Relaxed structures from a DFT study of BCl3 adsorbed on bare GaN(10-10)

They can include metastable forms and reference structures, such as a clean host or a free molecule. Learned potentials proposed many of the starting structures, and made any amorphous part.

A slab (BCl3Ga48N48), relaxed in r2SCAN+rVV10 with the first 48 atoms held:
100
Lattice="10.8451 0 0 -4.9375 9.0948 0 0 0 30" pbc="T T F"
N 8.517 0.959 5
N 0.464 2.475 5
N 3.256 3.991 5
N 6.048 5.507 5
N -2.005 7.022 5
N 0.787 8.538 5
Ga 1.319 0.9 5.248
Ga 4.111 2.416 5.248
Ga 6.903 3.932 5.249
Ga -1.15 5.448 5.248
Ga 1.642 6.963 5.248
Ga 4.434 8.479 5.248
Ga 6.825 0.746 5.797
Ga -1.228 2.262 5.797
Ga 1.564 3.777 5.797
Ga 4.356 5.293 5.797
Ga -3.697 6.809 5.797
Ga -0.904 8.325 5.797
N 3.105 0.939 5.881
N 5.897 2.455 5.882
N -2.155 3.97 5.882
N 0.637 5.486 5.881
N 3.429 7.002 5.881
N -4.624 8.518 5.881
N 7.118 0.207 7.729
N -0.935 1.723 7.729
N 1.857 3.238 7.729
N 4.649 4.754 7.729
N -3.404 6.27 7.729
N -0.612 7.786 7.729
Ga -0.011 0.02 7.779
Ga 2.781 1.536 7.779
Ga 5.574 3.052 7.779
Ga -2.48 4.567 7.779
Ga 0.313 6.083 7.779
Ga 3.105 7.599 7.779
N 1.699 0.199 8.649
Ga 8.215 1.515 8.622
N 4.491 1.715 8.649
Ga 0.163 3.03 8.622
N 7.283 3.232 8.65
Ga 2.955 4.546 8.622
N -0.769 4.747 8.649
Ga 5.747 6.062 8.622
N 2.023 6.262 8.649
Ga -2.306 7.577 8.622
N 4.815 7.778 8.649
Ga 0.486 9.093 8.622
Ga 1.393 0.763 10.503
N 8.516 0.953 10.469
Ga 4.188 2.27 10.502
N 0.46 2.478 10.474
Ga 6.978 3.802 10.491
N 3.262 3.988 10.487
Ga -1.076 5.301 10.51
N 6.043 5.506 10.475
Ga 1.712 6.821 10.51
N -2 7.018 10.475
Ga 4.511 8.335 10.506
N 0.798 8.549 10.494
Ga 7.125 6.849 11.341
Ga -0.918 8.356 11.348
Ga 6.847 0.766 11.394
N 3.094 0.964 11.392
Ga 9.594 2.275 11.356
N 5.912 2.478 11.402
Ga 1.542 3.804 11.353
N 8.655 3.981 11.417
Ga 4.336 5.341 11.357
N 0.615 5.505 11.404
N 3.403 7.033 11.396
N -4.637 8.549 11.385
N 9.896 1.716 13.188
Ga 5.519 2.989 13.234
N 4.677 4.72 13.24
N -3.383 6.236 13.198
N -0.592 7.751 13.248
N 7.156 0.219 13.296
Ga 2.784 1.496 13.322
N 1.863 3.207 13.254
Ga -2.433 4.564 13.286
Ga 0.325 6.034 13.342
Ga 3.124 7.569 13.336
Ga 5.896 9.091 13.32
Ga 5.361 0.124 13.885
Ga 0.074 3.134 13.905
Ga 2.881 4.682 13.875
Ga -2.389 7.712 13.858
Ga 5.699 6.187 13.952
N 1.693 0.189 14.103
N 4.489 1.701 14.098
N -0.781 4.724 14.143
N 2.023 6.254 14.118
N 4.822 7.763 14.079
Ga 8.282 1.491 14.217
N 7.266 3.232 14.276
B 6.792 3.538 15.566
Cl 6.537 5.288 16.122
Cl 9.183 1.25 16.197
Cl 6.205 2.439 16.787

A slab (BCl3Ga48N48), relaxed in r2SCAN+rVV10 with the first 48 atoms held:
100
Lattice="10.8451 0 0 -4.9375 9.0948 0 0 0 30" pbc="T T F"
N 8.517 0.959 5
N 0.464 2.475 5
N 3.256 3.991 5
N 6.048 5.507 5
N -2.005 7.022 5
N 0.787 8.538 5
Ga 1.319 0.9 5.248
Ga 4.111 2.416 5.248
Ga 6.903 3.932 5.249
Ga -1.15 5.448 5.248
Ga 1.642 6.963 5.248
Ga 4.434 8.479 5.248
Ga 6.825 0.746 5.797
Ga -1.228 2.262 5.797
Ga 1.564 3.777 5.797
Ga 4.356 5.293 5.797
Ga -3.697 6.809 5.797
Ga -0.904 8.325 5.797
N 3.105 0.939 5.881
N 5.897 2.455 5.882
N -2.155 3.97 5.882
N 0.637 5.486 5.881
N 3.429 7.002 5.881
N -4.624 8.518 5.881
N 7.118 0.207 7.729
N -0.935 1.723 7.729
N 1.857 3.238 7.729
N 4.649 4.754 7.729
N -3.404 6.27 7.729
N -0.612 7.786 7.729
Ga -0.011 0.02 7.779
Ga 2.781 1.536 7.779
Ga 5.574 3.052 7.779
Ga -2.48 4.567 7.779
Ga 0.313 6.083 7.779
Ga 3.105 7.599 7.779
N 1.699 0.199 8.649
Ga 8.215 1.515 8.622
N 4.491 1.715 8.649
Ga 0.163 3.03 8.622
N 7.283 3.232 8.65
Ga 2.955 4.546 8.622
N -0.769 4.747 8.649
Ga 5.747 6.062 8.622
N 2.023 6.262 8.649
Ga -2.306 7.577 8.622
N 4.815 7.778 8.649
Ga 0.486 9.093 8.622
Ga 1.387 0.766 10.49
N 8.517 0.952 10.475
Ga 4.191 2.272 10.502
N 0.467 2.478 10.475
Ga 6.978 3.795 10.504
N 3.255 3.985 10.487
Ga -1.071 5.304 10.506
N 6.047 5.511 10.474
Ga 1.724 6.827 10.51
N -1.999 7.02 10.469
Ga 4.516 8.338 10.51
N 0.772 8.535 10.494
Ga 6.806 0.773 11.348
Ga -1.249 2.303 11.341
N 3.077 0.939 11.402
N 5.882 2.478 11.392
Ga 1.535 3.82 11.357
N 8.671 3.998 11.385
Ga 4.345 5.326 11.354
N 0.624 5.524 11.396
Ga -3.695 6.836 11.356
N 3.424 7.03 11.404
Ga -0.934 8.318 11.394
N -4.614 8.553 11.416
N 7.136 0.171 13.248
Ga 2.863 1.547 13.234
N 9.927 1.686 13.197
N 1.87 3.196 13.241
N -3.391 6.278 13.188
Ga 5.605 3.027 13.322
Ga -2.459 4.554 13.32
N 4.671 4.732 13.254
Ga 0.326 6.05 13.336
Ga 3.138 7.561 13.341
N -0.644 7.76 13.297
Ga 5.873 9.073 13.285
Ga 5.352 0.119 13.886
Ga 8.147 1.657 13.857
Ga 2.88 4.681 13.876
Ga 5.707 6.192 13.905
Ga 0.083 3.137 13.953
N 4.504 1.709 14.099
N 7.295 3.23 14.104
N -0.761 4.732 14.08
N 2.029 6.257 14.119
N 4.839 7.775 14.142
Ga -2.324 7.51 14.217
N 1.706 0.215 14.276
B 1.707 0.778 15.566
Cl 0.373 1.94 16.121
Cl -2.619 6.623 16.196
Cl 2.948 0.676 16.787

A slab (BCl3Ga48N48), relaxed in r2SCAN+rVV10 with the first 48 atoms held:
100
Lattice="10.8451 0 0 -4.9375 9.0948 0 0 0 30" pbc="T T F"
N 8.517 0.959 5
N 0.464 2.475 5
N 3.256 3.991 5
N 6.048 5.507 5
N -2.005 7.022 5
N 0.787 8.538 5
Ga 1.319 0.9 5.248
Ga 4.111 2.416 5.248
Ga 6.903 3.932 5.249
Ga -1.15 5.448 5.248
Ga 1.642 6.963 5.248
Ga 4.434 8.479 5.248
Ga 6.825 0.746 5.797
Ga -1.228 2.262 5.797
Ga 1.564 3.777 5.797
Ga 4.356 5.293 5.797
Ga -3.697 6.809 5.797
Ga -0.904 8.325 5.797
N 3.105 0.939 5.881
N 5.897 2.455 5.882
N -2.155 3.97 5.882
N 0.637 5.486 5.881
N 3.429 7.002 5.881
N -4.624 8.518 5.881
N 7.118 0.207 7.729
N -0.935 1.723 7.729
N 1.857 3.238 7.729
N 4.649 4.754 7.729
N -3.404 6.27 7.729
N -0.612 7.786 7.729
Ga -0.011 0.02 7.779
Ga 2.781 1.536 7.779
Ga 5.574 3.052 7.779
Ga -2.48 4.567 7.779
Ga 0.313 6.083 7.779
Ga 3.105 7.599 7.779
N 1.699 0.199 8.649
Ga 8.215 1.515 8.622
N 4.491 1.715 8.649
Ga 0.163 3.03 8.622
N 7.283 3.232 8.65
Ga 2.955 4.546 8.622
N -0.769 4.747 8.649
Ga 5.747 6.062 8.622
N 2.023 6.262 8.649
Ga -2.306 7.577 8.622
N 4.815 7.778 8.649
Ga 0.486 9.093 8.622
Ga 1.398 0.755 10.508
N 8.517 0.955 10.479
Ga 4.189 2.273 10.509
N 0.467 2.473 10.479
Ga 6.977 3.79 10.506
N 3.26 3.99 10.482
Ga -1.071 5.308 10.505
N 6.05 5.505 10.48
Ga 1.72 6.82 10.509
N -2.005 7.02 10.48
Ga 4.512 8.334 10.508
N 0.785 8.535 10.482
Ga 6.805 0.778 11.345
Ga -1.244 2.292 11.34
Ga 1.548 3.812 11.345
N 3.093 0.965 11.401
N 5.884 2.482 11.404
N -2.168 3.994 11.39
Ga 4.343 5.328 11.354
N 0.621 5.512 11.404
Ga -3.715 6.842 11.356
N 3.414 7.027 11.401
Ga -0.926 8.354 11.354
N -4.638 8.544 11.397
N 7.129 0.181 13.241
N -0.921 1.696 13.235
N 1.872 3.215 13.241
N -3.392 6.247 13.241
Ga 2.795 1.502 13.332
Ga 5.59 3.026 13.337
Ga -2.464 4.538 13.302
N 4.666 4.735 13.251
Ga 0.325 6.054 13.337
Ga 3.125 7.569 13.332
N -0.606 7.76 13.252
Ga -4.93 9.081 13.328
Ga 5.342 0.145 13.869
Ga 8.139 1.657 13.862
Ga 0.084 3.172 13.862
Ga 2.876 4.693 13.869
Ga 5.675 6.208 13.915
Ga -2.39 7.716 13.915
N 1.693 0.208 14.133
N 4.49 1.72 14.135
N 7.292 3.235 14.129
N -0.777 4.741 14.128
N 2.02 6.266 14.135
N 4.81 7.789 14.133
Cl 6.213 5.329 16.563
Cl -1.979 6.769 16.568
B 7.952 5.29 16.82
Cl 8.708 3.895 17.483

A slab (BCl3Ga48N48), relaxed in r2SCAN+rVV10 with the first 48 atoms held:
100
Lattice="10.8451 0 0 -4.9375 9.0948 0 0 0 30" pbc="T T F"
N 8.517 0.959 5
N 0.464 2.475 5
N 3.256 3.991 5
N 6.048 5.507 5
N -2.005 7.022 5
N 0.787 8.538 5
Ga 1.319 0.9 5.248
Ga 4.111 2.416 5.248
Ga 6.903 3.932 5.249
Ga -1.15 5.448 5.248
Ga 1.642 6.963 5.248
Ga 4.434 8.479 5.248
Ga 6.825 0.746 5.797
Ga -1.228 2.262 5.797
Ga 1.564 3.777 5.797
Ga 4.356 5.293 5.797
Ga -3.697 6.809 5.797
Ga -0.904 8.325 5.797
N 3.105 0.939 5.881
N 5.897 2.455 5.882
N -2.155 3.97 5.882
N 0.637 5.486 5.881
N 3.429 7.002 5.881
N -4.624 8.518 5.881
N 7.118 0.207 7.729
N -0.935 1.723 7.729
N 1.857 3.238 7.729
N 4.649 4.754 7.729
N -3.404 6.27 7.729
N -0.612 7.786 7.729
Ga -0.011 0.02 7.779
Ga 2.781 1.536 7.779
Ga 5.574 3.052 7.779
Ga -2.48 4.567 7.779
Ga 0.313 6.083 7.779
Ga 3.105 7.599 7.779
N 1.699 0.199 8.649
Ga 8.215 1.515 8.622
N 4.491 1.715 8.649
Ga 0.163 3.03 8.622
N 7.283 3.232 8.65
Ga 2.955 4.546 8.622
N -0.769 4.747 8.649
Ga 5.747 6.062 8.622
N 2.023 6.262 8.649
Ga -2.306 7.577 8.622
N 4.815 7.778 8.649
Ga 0.486 9.093 8.622
Ga 1.397 0.756 10.508
N 8.518 0.957 10.479
Ga 4.188 2.272 10.508
N 0.466 2.473 10.479
Ga 6.98 3.79 10.509
N 3.259 3.989 10.48
Ga -1.073 5.306 10.508
N 6.05 5.505 10.48
Ga 1.721 6.821 10.508
N -2.004 7.02 10.48
Ga 4.512 8.335 10.508
N 0.787 8.535 10.48
Ga 6.806 0.778 11.345
Ga -1.247 2.296 11.344
Ga 1.548 3.811 11.345
Ga 4.341 5.327 11.35
Ga -0.924 8.356 11.35
N 3.092 0.964 11.402
N 5.883 2.48 11.401
N -2.17 3.998 11.402
N 0.623 5.513 11.401
Ga -3.713 6.84 11.354
N 3.415 7.028 11.402
N -4.638 8.543 11.396
N 7.13 0.182 13.241
N -0.922 1.698 13.237
N 1.872 3.214 13.241
N 4.663 4.731 13.245
N -3.393 6.249 13.242
N -0.599 7.762 13.245
Ga 2.792 1.502 13.334
Ga 5.588 3.022 13.332
Ga -2.465 4.542 13.334
Ga 0.33 6.055 13.331
Ga 3.127 7.571 13.334
Ga -4.931 9.083 13.322
Ga 5.344 0.146 13.869
Ga 8.137 1.66 13.865
Ga 0.084 3.174 13.864
Ga 2.874 4.694 13.87
Ga 5.669 6.203 13.897
Ga -2.382 7.72 13.897
N 1.691 0.205 14.136
N 4.487 1.719 14.136
N 7.283 3.231 14.13
N -0.768 4.747 14.13
N 2.022 6.268 14.136
N 4.815 7.789 14.135
Cl 6.149 5.513 16.636
Cl -2.049 6.92 16.623
B -3.769 6.965 16.983
Cl -4.504 8.355 17.669

A slab (BCl3Ga48N48), relaxed in r2SCAN+rVV10 with the first 48 atoms held:
100
Lattice="10.8451 0 0 -4.9375 9.0948 0 0 0 30" pbc="T T F"
N 8.517 0.959 5
N 0.464 2.475 5
N 3.256 3.991 5
N 6.048 5.507 5
N -2.005 7.022 5
N 0.787 8.538 5
Ga 1.319 0.9 5.248
Ga 4.111 2.416 5.248
Ga 6.903 3.932 5.249
Ga -1.15 5.448 5.248
Ga 1.642 6.963 5.248
Ga 4.434 8.479 5.248
Ga 6.825 0.746 5.797
Ga -1.228 2.262 5.797
Ga 1.564 3.777 5.797
Ga 4.356 5.293 5.797
Ga -3.697 6.809 5.797
Ga -0.904 8.325 5.797
N 3.105 0.939 5.881
N 5.897 2.455 5.882
N -2.155 3.97 5.882
N 0.637 5.486 5.881
N 3.429 7.002 5.881
N -4.624 8.518 5.881
N 7.118 0.207 7.729
N -0.935 1.723 7.729
N 1.857 3.238 7.729
N 4.649 4.754 7.729
N -3.404 6.27 7.729
N -0.612 7.786 7.729
Ga -0.011 0.02 7.779
Ga 2.781 1.536 7.779
Ga 5.574 3.052 7.779
Ga -2.48 4.567 7.779
Ga 0.313 6.083 7.779
Ga 3.105 7.599 7.779
N 1.699 0.199 8.649
Ga 8.215 1.515 8.622
N 4.491 1.715 8.649
Ga 0.163 3.03 8.622
N 7.283 3.232 8.65
Ga 2.955 4.546 8.622
N -0.769 4.747 8.649
Ga 5.747 6.062 8.622
N 2.023 6.262 8.649
Ga -2.306 7.577 8.622
N 4.815 7.778 8.649
Ga 0.486 9.093 8.622
Ga 1.398 0.755 10.508
N 8.517 0.956 10.479
Ga 4.188 2.273 10.508
N 0.467 2.473 10.479
Ga 6.979 3.791 10.508
N 3.26 3.99 10.481
Ga -1.073 5.306 10.507
N 6.049 5.505 10.479
Ga 1.72 6.821 10.508
N -2.004 7.02 10.479
Ga 4.513 8.334 10.508
N 0.786 8.535 10.481
Ga 6.805 0.778 11.344
Ga -1.246 2.295 11.342
Ga 1.548 3.812 11.344
N 3.092 0.964 11.401
N 5.883 2.482 11.402
N -2.17 3.996 11.398
Ga 4.343 5.328 11.353
N 0.622 5.513 11.402
Ga -3.714 6.841 11.353
N 3.414 7.027 11.401
Ga -0.926 8.355 11.353
N -4.638 8.543 11.397
N 7.129 0.18 13.24
N -0.922 1.698 13.235
N 1.873 3.215 13.24
N -3.392 6.248 13.235
Ga 2.794 1.502 13.332
Ga 5.589 3.024 13.332
Ga -2.465 4.541 13.324
N 4.667 4.735 13.252
Ga 0.327 6.055 13.333
Ga 3.126 7.57 13.332
N -0.606 7.76 13.252
Ga -4.932 9.084 13.326
Ga 5.342 0.145 13.868
Ga 8.137 1.657 13.862
Ga 0.085 3.174 13.862
Ga 2.876 4.694 13.867
Ga 5.678 6.211 13.906
Ga -2.394 7.717 13.905
N 1.691 0.209 14.134
N 4.489 1.72 14.135
N 7.286 3.231 14.131
N -0.771 4.745 14.131
N 2.021 6.267 14.135
N 4.811 7.79 14.135
Cl 6.179 5.37 16.568
Cl -1.982 6.825 16.575
B 7.63 5.894 17.385
Cl 7.851 5.475 19.05
